Relaxed surfaces of Y3GaN (Pm-3m)

Miller indices refer to the conventional cell with roughly a = 4.7 Å. A slab's termination, or an adsorbate's site, needn't be the most stable one. Unless it was free, the lattice is the bulk crystal's, which may come from another functional.

A (100) slab (2 Ga, 2 N and 6 Y atoms), relaxed in RPBE with the first 5 atoms held:
10
Lattice="4.7885 0 0 0 4.7885 0 0 0 22.4828" pbc="T T F"
Y 2.394 0 10.044
Y 0 2.394 10.044
N 2.394 2.394 10.044
Ga 0 0 12.439
Y 2.394 2.394 12.439
Y 2.394 2.394 7.671
Ga 0 0 8.031
N 2.394 2.394 14.779
Y 2.394 0 14.916
Y 0 2.394 14.916

A (100) slab (2 Ga, 2 N and 6 Y atoms), relaxed in RPBE with the first 5 atoms held:
10
Lattice="4.7885 0 0 0 4.7885 0 0 0 22.4828" pbc="T T F"
Y 2.394 2.394 6.421
Ga 0 0 6.781
Y 2.394 0 8.794
Y 0 2.394 8.794
N 2.394 2.394 8.794
Y 2.394 2.394 11.233
Ga 0 0 11.315
N 2.394 2.394 13.573
Y 2.394 0 13.709
Y 0 2.394 13.709

A (100) slab (2 Ga, 2 N and 6 Y atoms), relaxed in RPBE with the first 5 atoms held:
10
Lattice="4.7885 0 0 0 4.7885 0 0 0 22.4828" pbc="T T F"
Y 2.394 0 6.317
Y 0 2.394 6.317
N 2.394 2.394 6.454
Ga 0 0 8.794
Y 2.394 2.394 8.794
Y 2.394 0 11.24
Y 0 2.394 11.24
N 2.394 2.394 11.249
Ga 0 0 13.25
Y 2.394 2.394 13.613

A (100) slab with H added as an adsorbate (4 Ga, 1 H, 4 N and 12 Y atoms), relaxed in RPBE with the first 10 atoms held:
21
Lattice="4.7885 4.7885 0 -4.7885 4.7885 0 0 0 22.4828" pbc="T T F"
Y -2.394 2.394 6.421
Y 2.394 2.394 6.421
Ga 0 0 6.781
Ga 0 4.789 6.781
N -2.394 2.394 8.794
Y 0 2.394 8.794
N 2.394 2.394 8.794
Y -2.394 4.789 8.794
Y 2.394 4.789 8.794
Y 0 7.183 8.794
Ga 0 4.789 11.167
Ga 0 9.569 11.198
Y -2.363 2.388 11.27
Y 2.363 2.388 11.27
N -2.39 2.467 13.575
N 2.39 2.467 13.575
Y 0 6.67 13.675
Y 0 2.91 13.755
Y -2.941 4.768 13.802
Y 2.941 4.768 13.802
H 0 0.924 14.769

A (100) slab with H added as an adsorbate (4 Ga, 1 H, 4 N and 12 Y atoms), relaxed in RPBE with the first 10 atoms held:
21
Lattice="4.7885 4.7885 0 -4.7885 4.7885 0 0 0 22.4828" pbc="T T F"
Y -2.394 2.394 6.421
Y 2.394 2.394 6.421
Ga 0 0 6.781
Ga 0 4.789 6.781
N -2.394 2.394 8.794
Y 0 2.394 8.794
N 2.394 2.394 8.794
Y -2.394 4.789 8.794
Y 2.394 4.789 8.794
Y 0 7.183 8.794
Y -2.394 2.394 11.225
Y 2.394 2.394 11.225
Ga 0 0 11.285
Ga 0 4.789 11.358
N -2.394 2.394 13.621
Y 0 2.402 13.649
N 2.394 2.394 13.621
Y -2.386 4.789 13.649
Y 2.386 4.789 13.649
Y 0 7.175 13.649
H 0 0 14.536

A (100) slab (4 Ga, 4 N and 12 Y atoms), relaxed in RPBE with the first 10 atoms held:
20
Lattice="4.7885 4.7885 0 -4.7885 4.7885 0 0 0 22.4828" pbc="T T F"
Y -2.394 2.394 6.421
Y 2.394 2.394 6.421
Ga 0 0 6.781
Ga 0 4.789 6.781
N -2.394 2.394 8.794
Y 0 2.394 8.794
N 2.394 2.394 8.794
Y -2.394 4.789 8.794
Y 2.394 4.789 8.794
Y 0 7.183 8.794
Y -2.392 2.394 11.238
Y 2.392 2.394 11.238
Ga 0 0.001 11.278
Ga 0 4.789 11.277
N -2.395 7.181 13.582
N 2.395 7.181 13.582
Y 0 2.657 13.721
Y -2.656 4.791 13.718
Y 2.656 4.791 13.718
Y 0 6.922 13.713

A (100) slab with OH added as an adsorbate (4 Ga, 1 H, 4 N, 1 O and 12 Y atoms), relaxed in RPBE with the first 10 atoms held:
22
Lattice="4.7885 4.7885 0 -4.7885 4.7885 0 0 0 22.4828" pbc="T T F"
Y -2.394 2.394 6.421
Y 2.394 2.394 6.421
Ga 0 0 6.781
Ga 0 4.789 6.781
N -2.394 2.394 8.794
Y 0 2.394 8.794
N 2.394 2.394 8.794
Y -2.394 4.789 8.794
Y 2.394 4.789 8.794
Y 0 7.183 8.794
Y -2.394 2.394 11.227
Y 2.395 2.395 11.228
Ga 0 0 11.273
Ga 0.001 4.789 11.361
N -2.394 2.395 13.607
N 2.395 2.395 13.607
Y 0.001 2.387 13.668
Y -2.401 4.789 13.668
Y 2.402 4.789 13.669
Y 0.001 7.191 13.669
O 0.001 0.001 14.728
H 0.001 0.001 15.707

A (100) slab with N added as an adsorbate (4 Ga, 5 N and 12 Y atoms), relaxed in RPBE with the first 10 atoms held:
21
Lattice="4.7885 4.7885 0 -4.7885 4.7885 0 0 0 22.4828" pbc="T T F"
Y -2.394 2.394 6.421
Y 2.394 2.394 6.421
Ga 0 0 6.781
Ga 0 4.789 6.781
N -2.394 2.394 8.794
Y 0 2.394 8.794
N 2.394 2.394 8.794
Y -2.394 4.789 8.794
Y 2.394 4.789 8.794
Y 0 7.183 8.794
Ga 0 0 11.068
Y -2.394 2.394 11.273
Y 2.394 2.394 11.273
Ga 0 4.789 11.282
N -2.394 2.394 13.569
N 2.394 2.394 13.569
Y 0 2.288 13.844
Y -2.501 4.789 13.844
Y 2.501 4.789 13.844
Y 0 7.289 13.844
N 0 0 14.343

A (100) slab with O added as an adsorbate (4 Ga, 4 N, 1 O and 12 Y atoms), relaxed in RPBE with the first 10 atoms held:
21
Lattice="4.7885 4.7885 0 -4.7885 4.7885 0 0 0 22.4828" pbc="T T F"
Y -2.394 2.394 6.421
Y 2.394 2.394 6.421
Ga 0 0 6.781
Ga 0 4.789 6.781
N -2.394 2.394 8.794
Y 0 2.394 8.794
N 2.394 2.394 8.794
Y -2.394 4.789 8.794
Y 2.394 4.789 8.794
Y 0 7.183 8.794
Ga 0 0.031 11.238
Ga 0 4.8 11.172
Y -2.357 2.377 11.269
Y 2.357 2.377 11.269
N -2.346 7.192 13.601
N 2.346 7.192 13.601
Y 0 7.7 13.642
Y -1.91 4.783 13.795
Y 1.91 4.783 13.795
Y 0 2.098 13.898
O 0 4.22 14.689

A (100) slab with O added as an adsorbate (4 Ga, 4 N, 1 O and 12 Y atoms), relaxed in RPBE with the first 10 atoms held:
21
Lattice="4.7885 4.7885 0 -4.7885 4.7885 0 0 0 22.4828" pbc="T T F"
Y -2.394 2.394 6.421
Y 2.394 2.394 6.421
Ga 0 0 6.781
Ga 0 4.789 6.781
N -2.394 2.394 8.794
Y 0 2.394 8.794
N 2.394 2.394 8.794
Y -2.394 4.789 8.794
Y 2.394 4.789 8.794
Y 0 7.183 8.794
Ga 0 0 11.129
Y -2.394 2.394 11.262
Y 2.394 2.394 11.262
Ga 0 4.789 11.338
N -2.394 2.394 13.591
N 2.394 2.394 13.591
Y 0 2.316 13.801
Y -2.472 4.789 13.801
Y 2.472 4.789 13.801
Y 0 7.261 13.801
O 0 0 14.437

A (100) slab with GaY beyond the crystal's formula (3 Ga, 2 N and 7 Y atoms), relaxed in r2SCAN:
12
Lattice="4.7366 0 0 0 4.7366 0 0 0 24.7732" pbc="T T F"
Y 2.368 2.368 7.631
Ga 0 0 8.016
Y 2.368 0 9.994
Y 0 2.368 9.994
N 2.368 2.368 9.973
Ga 0 0 12.387
Y 2.368 2.368 12.387
Y 2.368 0 14.779
Y 0 2.368 14.779
N 2.368 2.368 14.8
Ga 0 0 16.757
Y 2.368 2.368 17.142

A (100) slab with NY2 beyond the crystal's formula (2 Ga, 3 N and 8 Y atoms), relaxed in r2SCAN:
13
Lattice="4.7366 0 0 0 4.7366 0 0 0 24.7732" pbc="T T F"
Y 2.368 0 7.548
Y 0 2.368 7.548
N 2.368 2.368 7.694
Ga 0 0 10.003
Y 2.368 2.368 9.999
Y 2.368 0 12.387
Y 0 2.368 12.387
N 2.368 2.368 12.387
Ga 0 0 14.77
Y 2.368 2.368 14.774
N 2.368 2.368 17.079
Y 2.368 0 17.225
Y 0 2.368 17.225
